Relaxed point defects in In8SbAs7 (F-43m)

Each is one defect in a periodic cell, named by the atoms that it adds and removes. Nearby atoms may have rearranged, and its site needn't be the most stable one. Unless it was free, the lattice is the bulk crystal's, which may come from another functional.

La in place of one In atom (As28In31LaSb4), loosely relaxed in r2SCAN+rVV10:
64
Lattice="0 12.2778 0 -12.2778 0 0 0 0 12.2778" pbc="T T T"
Sb -12.272 0.003 0.023
As -6.145 0.078 0.003
As -12.198 6.133 0.003
As -2.997 2.977 0.101
As -9.297 9.276 0.099
In -7.658 4.617 1.456
In -1.472 4.625 1.526
In -4.52 7.76 1.543
In -7.655 10.806 1.525
In -4.594 1.466 1.599
In -10.661 1.62 1.561
In -10.809 7.68 1.601
In -1.584 10.69 1.615
As -6.139 3.083 2.977
As -9.192 6.135 2.979
As -3.042 6.157 3.022
As -6.123 9.237 3.023
As -0.003 3.046 3.063
As -3.099 12.192 3.15
As -9.234 12.276 3.061
As -0.084 9.175 3.151
In -7.719 1.607 4.473
In -10.668 4.556 4.477
In -4.57 4.561 4.48
In -7.717 7.708 4.481
In -1.526 1.487 4.595
In -10.79 10.751 4.595
In -1.738 7.756 4.688
In -4.518 10.537 4.687
As -6.225 6.053 5.862
Sb -6.094 0.069 6.078
As -9.301 2.973 6.08
As -3.03 3.096 6.084
Sb -12.208 6.182 6.081
As -9.181 9.249 6.084
As -0.082 12.195 6.165
As -3.353 8.922 6.427
In -7.739 4.54 7.457
In -1.43 4.489 7.646
In -1.671 10.61 7.634
In -7.784 10.848 7.645
In -10.814 1.461 7.664
In -4.519 1.647 7.702
In -10.635 7.763 7.703
La -5.3 6.974 8.405
As -6.077 3.206 9.149
As -9.077 6.201 9.148
As -3.04 0.044 9.178
As -9.206 0.085 9.214
As -12.191 3.069 9.214
As -12.235 9.243 9.18
As -2.745 6.043 9.278
As -6.232 9.53 9.278
In -7.609 1.632 10.689
In -1.53 1.594 10.67
In -4.315 4.483 10.743
In -10.645 4.667 10.689
In -7.793 7.957 10.74
In -10.677 10.746 10.672
In -1.392 7.712 10.793
In -4.565 10.882 10.795
Sb -6.06 6.215 12.121
As -9.179 3.098 12.233
As -3.032 9.244 12.231

La in place of one In atom (As28In31LaSb4, charge +2), loosely relaxed in r2SCAN+rVV10:
64
Lattice="0 12.2778 0 -12.2778 0 0 0 0 12.2778" pbc="T T T"
As -6.131 0.029 0.018
As -9.027 9.097 0.033
As -9.468 2.834 0.135
As -2.816 2.987 0.12
In -4.59 1.56 1.53
In -7.832 4.407 1.512
In -10.758 7.708 1.507
In -1.588 10.592 1.516
La -11.874 1.636 1.568
In -1.581 4.857 1.642
In -4.747 7.776 1.578
In -7.739 10.873 1.564
As -9.501 0.131 2.86
As -2.879 0.117 2.996
As -6.161 3.052 3.049
As -9.078 6.244 2.971
As -3.24 6.25 3.1
As -12.257 9.221 3.064
As -6.149 9.373 3.092
As -0.166 3.608 3.595
In -7.841 1.515 4.384
In -1.61 7.758 4.5
In -4.37 10.752 4.501
In -4.677 4.609 4.614
In -7.6 7.749 4.602
In -10.693 10.782 4.577
In -10.266 4.718 4.685
In -1.59 1.643 4.808
Sb -6.141 0.004 5.968
As -12.263 0.018 6.134
Sb -0.04 6.082 6.054
As -9.232 9.196 6.12
As -9.053 3.02 6.213
As -3.216 3.102 6.236
As -6.146 6.17 6.155
As -3.023 9.216 6.158
In -10.755 1.556 7.646
In -7.622 10.651 7.613
In -4.742 1.583 7.741
In -1.601 4.537 7.74
In -10.722 7.716 7.715
In -4.589 7.679 7.661
In -1.529 10.796 7.661
In -7.578 4.627 7.753
As -9.055 0.066 9.067
As -3.184 12.262 9.139
As -12.246 3.086 9.194
As -9.241 6.109 9.198
As -3.03 6.166 9.208
As -6.118 9.194 9.196
As -0.012 9.262 9.245
As -6.123 3.101 9.36
In -1.581 1.516 10.529
In -10.202 10.503 10.481
In -7.617 7.596 10.639
In -7.722 1.562 10.829
In -4.343 4.49 10.756
In -10.686 4.554 10.795
In -1.525 7.671 10.773
In -4.639 10.746 10.756
Sb -0.058 11.745 11.727
Sb -6.114 5.972 12.275
As -12.248 6.149 12.275
As -3.157 9.15 12.267

La in place of one In atom (As28In31LaSb4, charge +1, atomic moments summing to 0.6 μB), loosely relaxed in r2SCAN+rVV10:
64
Lattice="0 12.2778 0 -12.2778 0 0 0 0 12.2778" pbc="T T T"
As -12.235 5.995 0.043
As -9.134 9.106 0.021
Sb -12.179 12.015 0.036
As -6.091 12.23 0.024
As -2.899 3.011 0.087
La -11.804 2.768 0.558
In -4.56 1.498 1.549
In -10.726 7.612 1.543
In -7.658 4.518 1.614
In -4.669 7.845 1.557
In -7.803 10.856 1.555
In -1.598 10.593 1.673
In -1.716 4.822 1.833
As -9.507 0.223 2.739
As -6.095 3.016 3.102
As -9.187 6.084 3.082
As -12.234 9.14 3.112
As -6.238 9.29 3.065
As -3.047 12.245 3.109
As -3.277 6.312 3.2
As -0.166 3.158 3.302
In -7.885 1.537 4.382
In -10.671 10.853 4.468
In -10.667 4.564 4.633
In -7.67 7.657 4.586
In -1.584 7.747 4.62
In -4.568 10.674 4.558
In -1.59 1.483 4.731
In -4.624 4.562 4.679
Sb -6.207 0.028 6.047
As -9.193 9.271 6.041
As -6.127 6.153 6.141
As -9.189 3.014 6.16
As -3.055 3.076 6.221
Sb -0.017 6.117 6.202
As -3.083 9.214 6.175
As -12.235 12.247 6.152
In -7.608 4.567 7.624
In -10.707 7.842 7.628
In -10.722 1.491 7.711
In -4.613 1.604 7.685
In -4.572 7.636 7.691
In -7.683 10.664 7.686
In -1.495 10.721 7.654
In -1.517 4.486 7.846
As -9.091 6.276 9.021
As -3.151 12.191 9.129
As -6.088 3.085 9.227
As -3.034 6.109 9.238
As -6.088 9.199 9.192
As -0.013 9.176 9.232
As -9.147 12.232 9.203
As -12.187 3.008 9.36
In -1.608 1.339 10.631
In -10.399 4.73 10.594
In -10.556 10.553 10.639
In -7.542 1.459 10.69
In -4.42 4.472 10.74
In -7.621 7.695 10.681
In -1.473 7.579 10.785
In -4.586 10.688 10.781
As -9.024 3.024 12.204
Sb -6.068 6.068 12.274
As -3.025 9.155 12.273
